Relaxed structures from a DFT study of these cases:
- (2,4-dimethylpentadienyl)(ethylcyclopentadienyl)ruthenium adsorbed on a full inhibitor layer of acetic acid (bound by AcOH + OH* → C2H3O2* + H2O; 3.4 per nm²) on amorphous SiO2 with 4.1 OH per nm²
- the reaction O-H* + Ru(EtCp)(dmpd) → O-Ru(EtCp)* + Hdmpd (Ru(EtCp)(dmpd) = (2,4-dimethylpentadienyl)(ethylcyclopentadienyl)ruthenium) at a full inhibitor layer of acetic acid (bound by AcOH + OH* → C2H3O2* + H2O; 3.4 per nm²) on amorphous SiO2 with 4.1 OH per nm²
- the reaction [C2H3O2]* + Ru(EtCp)(dmpd) → dmpd* + [C2H3O2]Ru(EtCp)* (Ru(EtCp)(dmpd) = (2,4-dimethylpentadienyl)(ethylcyclopentadienyl)ruthenium) at a full inhibitor layer of acetic acid (bound by AcOH + OH* → C2H3O2* + H2O; 3.4 per nm²) on amorphous SiO2 with 4.1 OH per nm²
- (2,4-dimethylpentadienyl)(ethylcyclopentadienyl)ruthenium adsorbed on a full inhibitor layer of acetic acid (bound by AcOH + OH* → C2H3O2* + H2O; 3.4 per nm²), less one molecule per cell, on amorphous SiO2 with 4.1 OH per nm²
- the reaction O-H* + Ru(EtCp)(dmpd) → O-Ru(EtCp)* + Hdmpd (Ru(EtCp)(dmpd) = (2,4-dimethylpentadienyl)(ethylcyclopentadienyl)ruthenium) at a full inhibitor layer of acetic acid (bound by AcOH + OH* → C2H3O2* + H2O; 3.4 per nm²), less one molecule per cell, on amorphous SiO2 with 4.1 OH per nm²
- the reaction [C2H3O2]* + Ru(EtCp)(dmpd) → dmpd* + [C2H3O2]Ru(EtCp) (Ru(EtCp)(dmpd) = (2,4-dimethylpentadienyl)(ethylcyclopentadienyl)ruthenium) at a full inhibitor layer of acetic acid (bound by AcOH + OH* → C2H3O2* + H2O; 3.4 per nm²), less one molecule per cell, on amorphous SiO2 with 4.1 OH per nm²

They can include metastable forms and reference structures, such as a clean host or a free molecule. Learned potentials proposed many of the starting structures, and made any amorphous part.

A slab (C24H42O65RuSi29), relaxed in r2SCAN+rVV10 with the first 34 atoms held:
161
Lattice="12.0481 0 0 -0.1842 12.0409 0 0 0 30" pbc="T T F"
H 6.495 8.504 6
H 1.397 2.37 6.221
H 5.891 4.253 6.189
H 11.44 11.547 6.236
O 0.269 11.591 6.618
O 0.771 2.226 6.933
O 8.161 3.645 7.092
H 10.633 4.226 7.212
Si 6.606 3.958 7.436
Si 6.571 8.685 7.449
Si 0.771 0.764 7.654
O 7.192 10.182 7.744
H 2.94 4.14 7.884
Si 9.444 3.98 8.027
O 5.941 2.668 8.148
O 7.549 7.546 8.092
O 5.076 8.57 8.086
O 2.237 0.405 8.21
O 6.488 5.182 8.481
O 9.145 0.083 8.704
O 11.695 0.874 8.784
O 9.067 5.368 8.81
O 3.884 10.753 8.875
O 9.703 2.679 8.951
Si 7.654 6.183 8.968
Si 7.948 10.878 9.001
Si 3.326 0.06 9.346
Si 10.2 1.178 9.301
Si 4.285 9.267 9.312
O 8.806 9.659 9.647
O 2.968 8.441 9.835
O 6.863 11.426 10.101
O 5.329 9.28 10.562
O 2.308 11.819 10.685
Si 3.003 4.299 9.33
O 2.985 5.892 9.481
O 4.467 1.167 9.661
Si 5.351 2.521 9.655
O 4.376 3.754 9.986
O 1.801 3.571 10.14
O 7.324 6.454 10.518
Si 2.841 7.028 10.592
O 6.538 2.639 10.764
O 10.345 1.11 10.907
Si 9.211 9.487 11.213
O 1.41 6.795 11.324
O 10.694 10.027 11.485
O 11.746 3.29 11.568
O 4.137 7.033 11.586
Si 1.319 3.315 11.669
O 9.036 7.971 11.728
Si 7.11 11.487 11.711
O 9.042 3.185 11.754
Si 10.46 2.385 11.915
Si 7.697 7.084 11.948
Si 4.986 8.395 11.92
Si 7.599 2.464 11.966
Si 2.013 0.285 12.141
O 7.915 0.884 12.073
O 8.191 10.372 12.086
O 1.971 1.92 12.219
O 0.326 11.822 12.383
O 6.43 7.95 12.491
O 1.752 4.576 12.62
O 5.879 11.278 12.744
Si 1.213 6.109 12.796
Si 11.407 10.618 12.81
O 4.009 9.246 12.881
O 8.025 5.924 13.012
O 2.766 11.606 13.253
O 10.731 1.847 13.411
O 7.048 2.869 13.444
O 11.75 6.063 13.416
O 0.199 9.363 13.377
O 1.939 7.231 13.736
O 10.295 11.277 13.823
Si 3.373 10.271 13.962
H 5.201 5.033 14.132
Si 10.217 0.721 14.426
Si 1.133 8.505 14.384
Si 5.908 11.369 14.385
Si 8.58 5.655 14.501
O 9.264 4.198 14.578
O 6.132 0.869 14.825
O 8.696 1.108 14.814
Si 7.316 1.954 14.766
H 4.125 6.31 14.78
Si 11.289 6.505 14.922
O 9.699 6.776 14.907
O 2.289 9.502 14.894
O 7.229 10.52 14.885
C 4.984 5.678 14.988
O 4.552 10.734 14.953
C 6.187 6.5 15.292
O 6.254 7.695 15.336
O 0.083 7.809 15.423
H 9.466 3.866 15.477
O 1.595 4.906 15.547
O 7.306 5.724 15.53
H 4.76 5.021 15.831
H 9.567 9.905 15.794
O 11.015 0.878 15.859
O 11.498 5.307 16.05
O 7.077 2.849 16.122
O 0.056 11.076 16.067
C 0.627 4.665 16.227
H 8.509 8.575 16.192
C 7.538 10.437 16.207
C 8.75 9.607 16.452
C 11.525 11.999 16.578
H 2.641 6.921 16.698
H 11.83 2.92 17.05
H 4.72 8.621 17.009
O 6.872 10.991 17.048
O 9.056 3.287 17.088
C 7.846 3.219 17.156
H 2.637 10.993 17.154
C 0.548 3.651 17.315
H 1.512 3.169 17.45
H 9.042 9.668 17.498
C 3.3 6.975 17.551
C 4.41 7.857 17.706
C 11.669 0.244 18.048
H 11.778 7.787 17.986
H 0.887 9.786 17.986
H 4.169 11.123 18.03
H 6.41 4.421 18.132
H 7.599 7.224 18.058
C 3.086 11.22 18.121
H 0.216 4.127 18.239
H 10.948 1.021 18.288
H 3.065 0.23 18.361
H 0.618 0.546 18.376
C 7.039 3.557 18.362
H 6.374 2.727 18.604
H 11.252 11.364 18.581
C 3.233 6.146 18.714
H 2.517 5.359 18.899
C 5.038 7.582 18.958
H 6.381 9.224 19.027
C 1.334 9.623 18.962
C 7.517 7.388 19.135
C 11.795 7.683 19.072
H 7.692 3.789 19.197
C 2.555 10.328 19.212
H 11.911 6.627 19.324
Ru 2.937 8.215 19.328
H 8.431 7.879 19.475
H 10.82 7.997 19.463
C 6.282 8.229 19.47
H 7.463 6.411 19.62
C 4.311 6.525 19.588
C 0.843 8.5 19.701
H 4.346 10.467 20.349
C 3.335 10.065 20.38
H 4.549 6.078 20.542
H 6.209 8.363 20.553
C 1.47 8.076 20.914
H 1.172 7.089 21.26
H 2.899 10.081 21.369
H 1.665 8.767 21.723

A slab (C24H42O65RuSi29), relaxed in r2SCAN+rVV10 with the first 34 atoms held:
161
Lattice="12.0481 0 0 -0.1842 12.0409 0 0 0 30" pbc="T T F"
H 6.495 8.504 6
H 1.397 2.37 6.221
H 5.891 4.253 6.189
H 11.44 11.547 6.236
O 0.269 11.591 6.618
O 0.771 2.226 6.933
O 8.161 3.645 7.092
H 10.633 4.226 7.212
Si 6.606 3.958 7.436
Si 6.571 8.685 7.449
Si 0.771 0.764 7.654
O 7.192 10.182 7.744
H 2.94 4.14 7.884
Si 9.444 3.98 8.027
O 5.941 2.668 8.148
O 7.549 7.546 8.092
O 5.076 8.57 8.086
O 2.237 0.405 8.21
O 6.488 5.182 8.481
O 9.145 0.083 8.704
O 11.695 0.874 8.784
O 9.067 5.368 8.81
O 3.884 10.753 8.875
O 9.703 2.679 8.951
Si 7.654 6.183 8.968
Si 7.948 10.878 9.001
Si 3.326 0.06 9.346
Si 10.2 1.178 9.301
Si 4.285 9.267 9.312
O 8.806 9.659 9.647
O 2.968 8.441 9.835
O 6.863 11.426 10.101
O 5.329 9.28 10.562
O 2.308 11.819 10.685
Si 2.998 4.298 9.33
O 2.987 5.892 9.48
O 4.472 1.165 9.66
Si 5.351 2.522 9.657
O 4.371 3.751 9.987
O 1.792 3.576 10.137
O 7.308 6.461 10.518
Si 2.841 7.027 10.59
O 6.537 2.65 10.769
O 10.337 1.105 10.908
Si 9.205 9.477 11.213
O 1.414 6.795 11.327
O 10.692 9.998 11.478
O 11.741 3.284 11.575
O 4.138 7.036 11.583
Si 1.315 3.313 11.668
O 9.011 7.966 11.736
Si 7.111 11.483 11.709
O 9.045 3.177 11.768
Si 10.462 2.372 11.924
Si 4.976 8.402 11.922
Si 7.598 2.465 11.971
Si 7.673 7.08 11.957
Si 2.004 0.291 12.135
O 7.901 0.882 12.072
O 8.201 10.379 12.091
O 1.968 1.922 12.212
O 0.317 11.808 12.307
O 6.414 7.956 12.522
O 1.753 4.573 12.617
O 5.882 11.25 12.741
Si 1.219 6.105 12.798
Si 11.431 10.603 12.781
O 4.005 9.237 12.905
O 7.987 5.917 13.023
O 2.778 11.606 13.218
O 0.232 9.354 13.345
O 10.737 1.825 13.417
O 11.75 6.073 13.405
O 7.058 2.856 13.458
O 1.958 7.218 13.738
O 10.356 11.241 13.848
H 5.593 5.113 13.85
Si 3.349 10.287 13.959
Si 10.241 0.69 14.434
Si 1.147 8.49 14.37
Si 5.892 11.362 14.377
Si 8.534 5.717 14.528
H 4.954 6.63 14.466
O 9.177 4.244 14.637
C 5.152 5.587 14.728
O 6.137 0.859 14.807
O 8.706 1.044 14.788
Si 7.343 1.921 14.764
Si 11.274 6.526 14.903
O 9.69 6.821 14.868
O 2.259 9.529 14.891
O 7.157 10.45 14.927
H 4.214 5.104 14.992
O 4.531 10.747 14.952
O 0.997 0.343 15.219
O 0.067 7.832 15.4
H 9.378 3.92 15.545
O 1.564 4.915 15.515
O 7.366 6.003 15.634
H 9.445 9.564 15.721
O 10.961 0.77 15.925
C 6.09 5.554 15.892
O 11.477 5.339 16.044
C 0.211 0.443 16.128
O 7.181 2.785 16.139
C 0.613 4.708 16.228
C 7.6 10.502 16.212
H 8.238 8.492 16.389
C 8.663 9.494 16.478
H 4.878 8.676 16.723
H 3.381 6.416 16.892
O 5.801 5.234 17.007
O 7.149 11.284 17.014
O 9.155 3.22 17.103
C 7.983 2.93 17.216
H 11.745 3.125 17.306
C 3.976 8.549 17.306
H 1.496 3.194 17.424
C 0.575 3.768 17.384
C 3.199 7.349 17.399
H 3.398 11.56 17.364
H 9.069 9.635 17.476
C 0.533 0.191 17.564
H 0.374 11.148 17.71
H 1.53 0.565 17.783
H 4.909 11.026 18.038
C 3.365 9.574 18.089
H 11.839 0.622 18.232
C 3.829 10.991 18.199
H 0.458 4.343 18.306
C 2.105 7.64 18.277
H 6.904 1.687 18.523
C 7.262 2.719 18.496
H 6.392 3.377 18.513
H 1.327 6.949 18.571
H 6.7 7.473 18.578
C 2.208 8.998 18.694
H 6.811 9.807 19.17
H 7.918 2.919 19.339
C 6.073 7.221 19.431
Ru 4.005 7.805 19.358
H 1.535 9.496 19.378
C 3.474 11.66 19.521
H 4.039 0.642 19.555
H 6.202 6.196 19.75
H 2.394 11.704 19.679
C 6.624 9.577 20.22
C 5.861 8.287 20.36
H 3.9 11.104 20.358
H 4.75 5.431 20.545
H 2.94 5.471 20.567
C 3.863 6.047 20.599
H 7.598 9.489 20.712
H 6.098 10.423 20.666
C 4.831 8.213 21.344
C 3.812 7.215 21.421
H 1.714 7.062 21.833
H 4.666 9.111 21.934
C 2.608 7.5 22.278
H 2.442 8.571 22.408
H 2.731 7.052 23.269

A slab (C24H42O65RuSi29), relaxed in r2SCAN+rVV10 with the first 34 atoms held:
161
Lattice="12.0481 0 0 -0.1842 12.0409 0 0 0 30" pbc="T T F"
H 6.495 8.504 6
H 1.397 2.37 6.221
H 5.891 4.253 6.189
H 11.44 11.547 6.236
O 0.269 11.591 6.618
O 0.771 2.226 6.933
O 8.161 3.645 7.092
H 10.633 4.226 7.212
Si 6.606 3.958 7.436
Si 6.571 8.685 7.449
Si 0.771 0.764 7.654
O 7.192 10.182 7.744
H 2.94 4.14 7.884
Si 9.444 3.98 8.027
O 5.941 2.668 8.148
O 7.549 7.546 8.092
O 5.076 8.57 8.086
O 2.237 0.405 8.21
O 6.488 5.182 8.481
O 9.145 0.083 8.704
O 11.695 0.874 8.784
O 9.067 5.368 8.81
O 3.884 10.753 8.875
O 9.703 2.679 8.951
Si 7.654 6.183 8.968
Si 7.948 10.878 9.001
Si 3.326 0.06 9.346
Si 10.2 1.178 9.301
Si 4.285 9.267 9.312
O 8.806 9.659 9.647
O 2.968 8.441 9.835
O 6.863 11.426 10.101
O 5.329 9.28 10.562
O 2.308 11.819 10.685
Si 3.004 4.295 9.33
O 2.997 5.89 9.475
O 4.471 1.164 9.66
Si 5.353 2.519 9.655
O 4.375 3.749 9.989
O 1.798 3.573 10.139
O 7.312 6.457 10.514
Si 2.842 7.025 10.583
O 6.543 2.639 10.759
O 10.337 1.106 10.908
Si 9.203 9.485 11.216
O 1.405 6.785 11.302
O 10.684 10.016 11.501
O 11.746 3.277 11.575
O 4.132 7.034 11.585
Si 1.319 3.306 11.668
O 9.023 7.969 11.728
Si 7.103 11.488 11.713
O 9.045 3.179 11.766
Si 10.46 2.372 11.925
Si 7.684 7.084 11.945
Si 4.978 8.398 11.922
Si 7.598 2.464 11.968
Si 2.003 0.283 12.139
O 7.911 0.883 12.079
O 8.183 10.371 12.089
O 1.977 1.918 12.219
O 0.307 11.828 12.326
O 6.42 7.946 12.502
O 1.748 4.572 12.616
O 5.87 11.281 12.743
Si 1.206 6.103 12.773
Si 11.408 10.634 12.808
O 4.006 9.242 12.892
O 8.01 5.917 13.002
O 2.751 11.586 13.237
O 10.73 1.837 13.424
O 7.037 2.874 13.439
O 11.741 6.067 13.392
O 0.212 9.389 13.389
O 1.937 7.224 13.708
O 10.315 11.277 13.853
H 5.177 5.195 14.001
Si 3.362 10.272 13.968
Si 1.141 8.493 14.365
Si 5.895 11.378 14.386
Si 10.205 0.723 14.451
Si 8.562 5.668 14.494
O 9.232 4.208 14.595
O 6.123 0.879 14.823
O 8.685 1.128 14.824
Si 7.302 1.968 14.768
H 4.075 6.288 14.885
Si 11.279 6.507 14.897
O 9.692 6.786 14.884
O 2.291 9.48 14.905
O 7.214 10.526 14.889
C 4.978 5.687 14.959
O 4.537 10.75 14.953
C 6.153 6.528 15.315
O 0.898 0.003 15.395
O 6.171 7.721 15.439
O 0.079 7.807 15.403
H 9.42 3.886 15.503
O 1.588 4.93 15.538
O 7.295 5.782 15.524
H 4.849 4.892 15.696
H 9.526 9.856 15.772
O 10.923 0.806 15.94
O 11.481 5.299 16.017
O 7.041 2.874 16.113
C 0.088 0.282 16.242
C 0.613 4.67 16.203
C 7.521 10.444 16.212
H 8.452 8.561 16.252
C 8.721 9.597 16.462
O 8.992 3.365 17.109
O 6.864 11.007 17.052
C 7.781 3.279 17.155
H 4.699 7.552 17.203
H 3.189 10.306 17.232
H 1.415 3.007 17.253
H 11.661 3.117 17.261
C 0.552 3.667 17.305
H 2.841 5.634 17.529
H 9.036 9.697 17.497
C 0.255 0.074 17.711
H 1.277 9.23 17.936
H 1.112 11.922 17.949
H 0.075 7.238 17.962
H 11.523 11.245 18.002
H 6.306 4.483 18.078
C 4.518 6.988 18.104
H 7.724 6.959 18.206
C 3.517 10.593 18.23
H 11.916 0.923 18.271
C 6.945 3.633 18.336
H 0.565 4.206 18.256
C 3.519 5.99 18.29
H 4.597 10.452 18.287
H 3.342 11.668 18.353
H 6.286 2.801 18.585
H 6.328 8.936 18.894
C -0.066 7.264 19.043
C 1.603 9.135 18.97
H 7.577 3.895 19.179
C 7.704 7.311 19.241
H 10.982 7.665 19.244
C 5.209 7.18 19.338
C 2.81 9.82 19.31
H -0.055 6.244 19.431
H 8.568 7.961 19.393
C 6.401 8.058 19.541
C 3.573 5.57 19.65
Ru 3.097 7.715 19.668
C 0.979 8.099 19.731
H 7.818 6.444 19.895
H 2.941 4.824 20.11
C 4.623 6.295 20.306
H 6.415 8.421 20.572
C 3.417 9.639 20.592
H 4.438 10.006 20.663
C 1.431 7.767 21.046
H 4.948 6.168 21.328
H 1.049 6.824 21.432
H 2.855 9.764 21.507
H 1.55 8.519 21.813

A slab (C10H22O65Si29), relaxed in r2SCAN+rVV10 with the first 34 atoms held:
126
Lattice="12.0481 0 0 -0.1842 12.0409 0 0 0 27.5" pbc="T T F"
H 6.495 8.504 6
H 1.397 2.37 6.221
H 5.891 4.253 6.189
H 11.44 11.547 6.235
O 0.269 11.591 6.618
O 0.771 2.226 6.933
O 8.161 3.645 7.092
H 10.633 4.226 7.212
Si 6.606 3.958 7.436
Si 6.571 8.685 7.449
Si 0.771 0.764 7.654
O 7.192 10.182 7.743
H 2.94 4.14 7.884
Si 9.444 3.98 8.027
O 5.941 2.668 8.148
O 7.549 7.546 8.092
O 5.076 8.57 8.086
O 2.237 0.405 8.21
O 6.488 5.182 8.481
O 9.145 0.083 8.704
O 11.695 0.874 8.784
O 9.067 5.368 8.81
O 3.884 10.753 8.875
O 9.703 2.679 8.951
Si 7.654 6.183 8.968
Si 7.948 10.878 9
Si 3.326 0.06 9.347
Si 10.2 1.178 9.301
Si 4.285 9.267 9.312
O 8.806 9.659 9.647
O 2.968 8.441 9.835
O 6.863 11.426 10.101
O 5.329 9.28 10.562
O 2.308 11.819 10.685
Si 3.005 4.296 9.329
O 3.002 5.89 9.475
O 4.473 1.164 9.66
Si 5.353 2.519 9.656
O 4.375 3.748 9.99
O 1.797 3.575 10.136
O 7.306 6.461 10.515
Si 2.844 7.025 10.583
O 6.544 2.644 10.761
O 10.338 1.104 10.908
Si 9.199 9.482 11.215
O 1.407 6.785 11.301
O 10.684 10.004 11.488
O 11.747 3.28 11.574
O 4.132 7.039 11.587
Si 1.321 3.308 11.666
O 9.012 7.969 11.733
Si 7.103 11.487 11.712
O 9.05 3.179 11.763
Si 10.465 2.372 11.923
Si 7.674 7.084 11.949
Si 4.974 8.403 11.928
Si 7.603 2.467 11.965
Si 2 0.285 12.136
O 7.907 0.884 12.076
O 8.187 10.375 12.091
O 1.974 1.918 12.216
O 0.306 11.82 12.303
O 6.412 7.947 12.521
O 1.755 4.572 12.613
O 5.872 11.273 12.743
Si 1.213 6.103 12.774
Si 11.417 10.622 12.788
O 4.01 9.244 12.907
O 7.994 5.919 13.011
O 2.754 11.587 13.225
O 10.736 1.834 13.421
O 7.056 2.877 13.443
O 11.748 6.066 13.389
O 0.221 9.379 13.369
O 1.946 7.224 13.708
H 5.4 5.313 13.785
O 10.334 11.261 13.846
Si 3.355 10.281 13.974
Si 10.224 0.707 14.441
Si 1.145 8.491 14.359
Si 5.886 11.384 14.384
Si 8.545 5.694 14.508
O 9.206 4.228 14.605
H 4.1 6.101 14.727
O 6.126 0.888 14.804
O 8.7 1.096 14.807
Si 7.328 1.953 14.757
C 5.062 5.6 14.783
Si 11.281 6.511 14.89
O 9.697 6.797 14.871
O 2.274 9.499 14.905
O 7.168 10.499 14.916
O 4.523 10.775 14.961
O 0.97 0.262 15.228
H 4.97 4.675 15.355
C 6.076 6.484 15.428
O 0.081 7.811 15.396
H 9.436 3.898 15.499
O 1.59 4.922 15.52
O 7.319 5.886 15.566
H 9.401 9.539 15.694
O 10.95 0.767 15.932
O 5.89 7.585 15.858
O 11.486 5.305 16.013
C 0.18 0.366 16.133
O 7.114 2.845 16.123
C 0.617 4.663 16.183
C 7.585 10.527 16.215
H 8.172 8.525 16.428
C 8.642 9.51 16.475
O 7.123 11.296 17.019
O 9.109 3.23 17.08
H 1.434 3.017 17.246
C 7.904 3.12 17.17
H 11.682 3.052 17.162
C 0.545 3.641 17.268
H 9.076 9.668 17.458
C 0.462 0.051 17.565
H 1.349 12.009 17.722
H 11.855 11.134 17.799
H 0.016 0.796 18.222
H 0.478 4.155 18.229
H 6.38 4.085 18.271
C 7.126 3.304 18.427
H 6.588 2.381 18.65
H 7.787 3.57 19.246

A slab (C24H42O65RuSi29), relaxed in r2SCAN+rVV10 with the first 34 atoms held:
161
Lattice="12.0481 0 0 -0.1842 12.0409 0 0 0 30" pbc="T T F"
H 6.495 8.504 6
H 1.397 2.37 6.221
H 5.891 4.253 6.189
H 11.44 11.547 6.236
O 0.269 11.591 6.618
O 0.771 2.226 6.933
O 8.161 3.645 7.092
H 10.633 4.226 7.212
Si 6.606 3.958 7.436
Si 6.571 8.685 7.449
Si 0.771 0.764 7.654
O 7.192 10.182 7.744
H 2.94 4.14 7.884
Si 9.444 3.98 8.027
O 5.941 2.668 8.148
O 7.549 7.546 8.092
O 5.076 8.57 8.086
O 2.237 0.405 8.21
O 6.488 5.182 8.481
O 9.145 0.083 8.704
O 11.695 0.874 8.784
O 9.067 5.368 8.81
O 3.884 10.753 8.875
O 9.703 2.679 8.951
Si 7.654 6.183 8.968
Si 7.948 10.878 9.001
Si 3.326 0.06 9.346
Si 10.2 1.178 9.301
Si 4.285 9.267 9.312
O 8.806 9.659 9.647
O 2.968 8.441 9.835
O 6.863 11.426 10.101
O 5.329 9.28 10.562
O 2.308 11.819 10.685
Si 3.015 4.304 9.325
O 3.069 5.901 9.421
O 4.475 1.159 9.659
Si 5.354 2.515 9.656
O 4.368 3.735 9.995
O 1.796 3.64 10.166
O 7.353 6.412 10.544
Si 2.871 7.012 10.544
O 6.534 2.651 10.77
O 10.309 1.085 10.911
O 1.405 6.751 11.188
Si 9.202 9.465 11.215
O 10.693 9.992 11.474
O 11.732 3.245 11.561
O 4.13 7.026 11.575
O 9.04 3.178 11.744
Si 1.299 3.323 11.677
O 9.005 7.962 11.749
Si 7.104 11.473 11.707
Si 10.44 2.358 11.914
Si 4.974 8.395 11.918
Si 7.588 2.484 11.977
Si 7.687 7.04 12.002
Si 1.98 0.29 12.128
O 7.843 0.891 12.118
O 8.219 10.397 12.084
O 1.973 1.935 12.22
O 0.269 11.867 12.287
O 6.408 7.937 12.496
O 1.645 4.597 12.661
Si 1.132 6.16 12.669
O 5.86 11.158 12.69
Si 11.397 10.646 12.772
O 3.985 9.223 12.892
O 7.996 5.951 13.155
O 11.649 6.229 13.212
O 2.707 11.571 13.224
O 10.663 1.863 13.44
O 0.232 9.437 13.365
O 7.109 2.949 13.464
O 1.895 7.233 13.627
O 10.28 11.283 13.801
Si 3.329 10.26 13.96
H 5.622 5.59 14.322
Si 1.127 8.499 14.338
Si 5.85 11.348 14.318
Si 10.147 0.703 14.431
H 4.217 6.69 14.441
O 6.033 0.886 14.57
Si 7.235 1.93 14.724
O 8.637 1.122 14.841
Si 8.249 6.128 14.787
Si 11.27 6.535 14.785
H 0.385 2.849 14.95
O 9.725 6.835 14.936
O 2.277 9.465 14.902
O 7.177 10.583 14.923
O 4.49 10.788 14.928
C 5.094 6.299 14.959
O 7.261 7.404 15.201
O 0.881 0.057 15.302
H 4.493 3.223 15.253
C 5.939 7.451 15.43
O 0.064 7.814 15.353
H 2.059 2.916 15.567
O 11.728 5.169 15.589
C 1.034 3.232 15.735
O 8.111 4.877 15.711
C 0.951 4.72 15.818
H 4.715 5.786 15.844
O 10.882 0.742 15.916
O 5.468 8.393 16.019
H 8.804 9.038 16.034
O 1.868 5.452 16.077
C 0.082 0.285 16.176
O 6.968 2.63 16.165
C 7.468 10.699 16.248
C 4.601 3.028 16.324
H 10.464 3.458 16.393
H 4.385 1.968 16.474
H 9.551 10.573 16.488
C 8.682 9.928 16.644
H 0.685 2.821 16.686
C 6.001 3.309 16.744
H 3.909 3.656 16.879
O 6.832 11.422 16.976
C 10.148 3.461 17.422
H 8.791 1.691 17.499
H 6.562 6.457 17.528
H 8.18 7.315 17.537
C 0.316 0.106 17.64
O 6.276 4.104 17.634
H 8.621 9.685 17.702
H 1.189 11.993 17.835
Ru 8.399 4.58 17.908
C 9.223 2.55 17.984
C 7.525 6.583 17.992
H 11.621 11.268 17.974
H 11.97 0.959 18.194
H 11.221 5.255 18.281
H 4.189 6.021 18.32
C 10.483 4.475 18.387
H 5.158 7.442 18.7
C 4.568 6.641 19.141
C 8.903 3.01 19.309
C 7.702 6.271 19.339
H 9.693 7.126 19.463
C 9.714 4.16 19.557
H 3.689 7.082 19.619
H 8.724 0.305 19.846
H 7.025 2.137 19.777
C 5.327 5.816 20.134
C 8.8 7.003 20.077
C 6.665 5.699 20.204
C 7.993 2.305 20.259
H 8.423 7.998 20.336
H 9.727 4.704 20.487
H 3.765 4.423 20.58
C 8.579 0.964 20.704
H 7.058 5.127 21.044
H 9.074 6.524 21.018
H 7.805 2.942 21.126
C 4.465 5.077 21.112
H 9.544 1.102 21.195
H 7.909 0.46 21.403
H 3.851 5.77 21.697
H 5.051 4.465 21.798

A slab (C17H30O65RuSi29), relaxed in r2SCAN+rVV10 with the first 34 atoms held:
142
Lattice="12.0481 0 0 -0.1842 12.0409 0 0 0 30" pbc="T T F"
H 6.495 8.504 6
H 1.397 2.37 6.221
H 5.891 4.253 6.189
H 11.44 11.547 6.235
O 0.269 11.591 6.618
O 0.771 2.226 6.933
O 8.161 3.645 7.092
H 10.633 4.226 7.212
Si 6.606 3.958 7.436
Si 6.571 8.685 7.449
Si 0.771 0.764 7.654
O 7.192 10.182 7.744
H 2.94 4.14 7.884
Si 9.444 3.98 8.027
O 5.941 2.668 8.148
O 7.549 7.546 8.092
O 5.076 8.57 8.086
O 2.237 0.405 8.21
O 6.488 5.182 8.481
O 9.145 0.083 8.704
O 11.695 0.874 8.784
O 9.067 5.368 8.81
O 3.884 10.753 8.875
O 9.703 2.679 8.951
Si 7.654 6.183 8.968
Si 7.948 10.878 9.001
Si 3.326 0.06 9.346
Si 10.2 1.178 9.301
Si 4.285 9.267 9.312
O 8.806 9.659 9.647
O 2.968 8.441 9.835
O 6.863 11.426 10.101
O 5.329 9.28 10.562
O 2.308 11.819 10.685
Si 3.016 4.297 9.326
O 3.071 5.893 9.422
O 4.477 1.156 9.659
Si 5.357 2.511 9.656
O 4.369 3.729 9.998
O 1.794 3.624 10.16
O 7.332 6.437 10.532
Si 2.877 7.01 10.542
O 6.541 2.638 10.767
O 10.309 1.087 10.912
O 1.412 6.745 11.186
Si 9.208 9.469 11.213
O 10.694 10 11.48
O 11.731 3.236 11.574
O 4.143 7.025 11.566
Si 1.299 3.31 11.673
O 9.013 7.962 11.736
Si 7.1 11.461 11.71
O 9.032 3.162 11.788
Si 10.44 2.345 11.935
Si 4.976 8.399 11.919
Si 7.579 2.46 11.988
Si 7.682 7.063 11.981
Si 1.987 0.278 12.135
O 7.852 0.871 12.119
O 8.213 10.382 12.085
O 1.977 1.925 12.224
O 0.28 11.849 12.305
O 6.413 7.957 12.509
O 1.667 4.584 12.648
Si 1.144 6.143 12.663
O 5.86 11.156 12.704
Si 11.397 10.636 12.79
O 3.972 9.218 12.882
O 7.984 5.951 13.101
O 11.661 6.19 13.205
O 2.718 11.566 13.234
O 0.212 9.41 13.381
O 10.682 1.835 13.451
O 7.041 2.887 13.466
O 1.898 7.216 13.626
O 10.282 11.271 13.821
Si 3.327 10.243 13.966
H 4.334 6.702 14.18
H 5.58 5.43 14.295
Si 1.12 8.472 14.344
Si 5.868 11.301 14.34
Si 10.161 0.693 14.459
O 6.065 0.831 14.646
Si 7.249 1.902 14.745
Si 8.314 5.959 14.712
C 5.045 6.209 14.84
Si 11.28 6.475 14.781
O 8.651 1.116 14.858
H 1.896 2.982 14.921
O 9.729 6.76 14.927
O 2.267 9.448 14.899
O 7.185 10.497 14.908
O 4.5 10.741 14.938
H 4.515 3.107 14.967
H 0.171 2.737 15.251
O 8.357 4.534 15.349
O 0.673 12.033 15.315
O 7.272 7.027 15.43
O 0.063 7.761 15.351
C 5.939 7.237 15.467
C 1.087 3.179 15.625
O 11.728 5.099 15.575
H 4.446 5.771 15.638
C 0.952 4.66 15.797
H 9.433 9.731 15.803
O 10.883 0.722 15.953
O 5.513 8.219 16.016
C 4.545 3.077 16.06
O 1.857 5.393 16.093
C 0.073 0.229 16.2
O 6.935 2.617 16.211
C 7.526 10.597 16.229
H 4.316 2.049 16.349
C 5.903 3.431 16.534
H 3.819 3.779 16.461
H 1.372 2.728 16.577
H 8.3 8.696 16.643
C 8.674 9.72 16.585
O 6.94 11.339 16.976
H 11.135 3.171 17.225
O 6.196 4.367 17.255
Ru 8.423 4.004 17.377
H 9.08 10.022 17.547
C 0.323 0.038 17.659
H 1.169 11.778 17.825
C 10.38 3.503 17.916
H 10.606 5.743 17.955
H 11.511 11.309 18.035
H 0.087 0.955 18.202
C 10.094 4.857 18.299
H 9.344 1.589 18.458
C 9.44 2.657 18.604
H 6.523 1.699 18.851
C 8.992 4.824 19.216
C 8.59 3.461 19.43
H 8.507 5.689 19.646
C 6.865 1.666 19.887
H 7.586 0.85 19.958
C 7.476 2.996 20.314
H 6.706 3.773 20.335
H 6.015 1.41 20.52
H 7.85 2.911 21.342
